Relaxed structures: Cmcm ScGe(001) on Pm-3m TiRe(110)

4 cells of ScGe(001) on 6 of TiRe(110), with [1-10] along [1-11]; the film is strained by +2.7% and −1.8% in the plane and −0.1% along its normal. The learned potential PET-MAD placed the film on the substrate, for up to three pairs of terminations. DFT then relaxed up to 6 Å on each side of the interface, with the rest of the substrate held and the rest of the film rigid, and the same atoms of each slab alone.

The interface (28 Ge, 36 Re, 28 Sc and 36 Ti atoms), relaxed in r2SCAN+rVV10:
128
Lattice="3.0969 4.3797 0 -12.3876 8.7593 0 0 0 38.4" pbc="T T F"
Ti 0.002 2.188 6.954
Re -4.645 4.374 7.033
Re -1.548 4.374 7.033
Re 1.549 4.374 7.033
Ti -6.192 6.567 6.954
Ti -3.095 6.567 6.954
Ti 0.002 6.567 6.954
Re -10.838 8.754 7.033
Re -7.742 8.754 7.033
Re -4.645 8.754 7.033
Ti -9.289 10.947 6.954
Ti -6.192 10.947 6.954
Re -1.547 2.188 9.088
Ti -6.192 4.378 9.15
Ti -3.095 4.378 9.15
Ti 0.002 4.378 9.15
Re -7.741 6.568 9.088
Re -4.644 6.568 9.088
Re -1.547 6.568 9.088
Ti -12.386 8.757 9.15
Ti -9.289 8.757 9.15
Ti -6.192 8.757 9.15
Re -10.838 10.947 9.088
Re -7.741 10.947 9.088
Ti -0.001 2.19 11.298
Re -4.645 4.379 11.308
Re -1.548 4.379 11.308
Re 1.549 4.379 11.308
Ti -9.291 6.569 11.298
Ti -6.195 6.569 11.298
Ti -3.098 6.569 11.298
Ti -0.001 6.569 11.298
Re -10.839 8.759 11.308
Re -7.742 8.759 11.308
Re -4.645 8.759 11.308
Ti -9.291 10.949 11.298
Ti -0.006 0.01 13.485
Re -1.559 2.192 13.501
Re 1.537 2.201 13.482
Ti -6.189 4.38 13.477
Ti -3.091 4.375 13.497
Ti -0.01 4.384 13.505
Re -7.742 6.571 13.489
Re -4.638 6.57 13.478
Re -1.54 6.566 13.498
Ti -9.287 8.76 13.482
Ti -6.193 8.762 13.482
Re -7.737 10.954 13.483
Ti -9.289 10.94 15.644
Ti -0.025 2.206 15.692
Re -4.626 4.385 15.68
Re -1.554 4.38 15.75
Re 1.537 4.382 15.704
Ti -9.29 6.581 15.673
Ti -6.197 6.582 15.658
Ti -3.068 6.555 15.669
Ti -0.006 6.566 15.741
Re -10.822 8.75 15.663
Re -7.75 8.761 15.691
Re -4.645 8.774 15.668
Ti -6.181 4.374 17.711
Ti -12.305 8.774 17.744
Ti -6.175 8.798 17.702
Re -4.678 6.627 17.839
Ti -9.282 8.734 17.836
Re -10.755 10.932 17.829
Re -1.432 2.176 17.896
Ti -3.186 4.394 17.892
Ti 0.041 4.381 17.944
Re -7.827 10.905 17.937
Re -1.545 6.569 17.959
Re -7.723 6.6 18.107
Ge 1.852 3.921 19.953
Ge -1.757 4.799 20.015
Ge -5.876 5.94 19.953
Ge -9.542 6.93 19.97
Sc -2.691 2.165 20.238
Sc -3.301 7.36 20.165
Sc -11.179 9.886 20.226
Sc -7.244 8.661 20.29
Sc -8.669 11.44 21.856
Sc -0.14 3.752 22.009
Sc -4.043 4.787 21.953
Sc -7.878 5.887 21.969
Ge -5.416 7.556 22.01
Ge -9.329 8.723 21.988
Ge -0.838 1.064 22.056
Ge -1.598 6.465 22.088
Sc -2.621 2.024 23.908
Ge 1.903 3.61 23.875
Ge -2 4.699 23.893
Ge -5.858 5.79 23.879
Ge -9.737 6.903 23.857
Sc -3.389 7.486 23.896
Sc -7.259 8.589 23.86
Sc -11.118 9.687 23.86
Ge -0.797 1.016 25.767
Sc -0.172 3.715 25.768
Sc -4.043 4.809 25.768
Sc -7.914 5.904 25.768
Ge -1.571 6.491 25.767
Ge -5.442 7.586 25.767
Ge -9.313 8.681 25.767
Sc -8.689 11.379 25.768
Sc -2.597 2.047 27.62
Ge 1.889 3.644 27.633
Ge -1.982 4.739 27.633
Ge -5.853 5.834 27.633
Ge -9.724 6.928 27.633
Sc -3.371 7.522 27.62
Sc -7.242 8.617 27.62
Sc -11.113 9.712 27.62
Ge -0.778 1.055 29.515
Ge -1.553 6.529 29.515
Ge -5.424 7.624 29.515
Ge -9.295 8.719 29.515
Sc -0.158 3.79 29.561
Sc -4.029 4.885 29.561
Sc -7.9 5.98 29.561
Sc -8.674 11.454 29.561
Sc -2.591 2.039 31.337
Sc -3.365 7.513 31.337
Sc -7.236 8.608 31.337
Sc -11.108 9.703 31.337
Ge 1.944 3.926 31.51
Ge -1.927 5.021 31.51
Ge -5.799 6.116 31.51
Ge -9.67 7.211 31.51

The strained slab of Cmcm ScGe(001) alone (28 Ge and 28 Sc atoms), relaxed in r2SCAN+rVV10:
56
Lattice="3.0969 4.3797 0 -12.3876 8.7593 0 0 0 25.6" pbc="T T F"
Ge 1.921 3.927 7.01
Ge -1.95 5.021 7.01
Ge -5.822 6.116 7.01
Ge -9.693 7.211 7.01
Sc -2.605 2.051 7.203
Sc -3.38 7.525 7.203
Sc -7.251 8.62 7.203
Sc -11.122 9.715 7.203
Ge -0.804 1.018 9.011
Sc -0.183 3.767 8.986
Sc -4.054 4.862 8.986
Sc -7.925 5.957 8.986
Ge -1.578 6.493 9.011
Ge -5.449 7.588 9.011
Ge -9.32 8.683 9.011
Sc -8.7 11.432 8.986
Sc -2.619 2.037 10.914
Ge 1.863 3.616 10.911
Ge -2.008 4.711 10.911
Ge -5.879 5.806 10.911
Ge -9.75 6.901 10.911
Sc -3.393 7.511 10.914
Sc -7.264 8.606 10.914
Sc -11.135 9.701 10.914
Ge -0.812 1.016 12.799
Sc -0.187 3.715 12.8
Sc -4.058 4.809 12.8
Sc -7.93 5.904 12.8
Ge -1.586 6.491 12.799
Ge -5.457 7.586 12.799
Ge -9.328 8.681 12.799
Sc -8.704 11.379 12.8
Sc -2.612 2.047 14.652
Ge 1.874 3.644 14.665
Ge -1.997 4.739 14.665
Ge -5.868 5.834 14.665
Ge -9.74 6.929 14.665
Sc -3.386 7.522 14.652
Sc -7.257 8.617 14.652
Sc -11.128 9.712 14.652
Ge -0.793 1.055 16.547
Ge -1.568 6.529 16.547
Ge -5.439 7.624 16.547
Ge -9.31 8.719 16.547
Sc -0.173 3.79 16.592
Sc -4.044 4.885 16.592
Sc -7.915 5.98 16.592
Sc -8.689 11.454 16.592
Sc -2.606 2.039 18.369
Sc -3.38 7.513 18.369
Sc -7.252 8.608 18.369
Sc -11.123 9.703 18.369
Ge 1.929 3.926 18.542
Ge -1.943 5.021 18.542
Ge -5.814 6.116 18.542
Ge -9.685 7.211 18.542
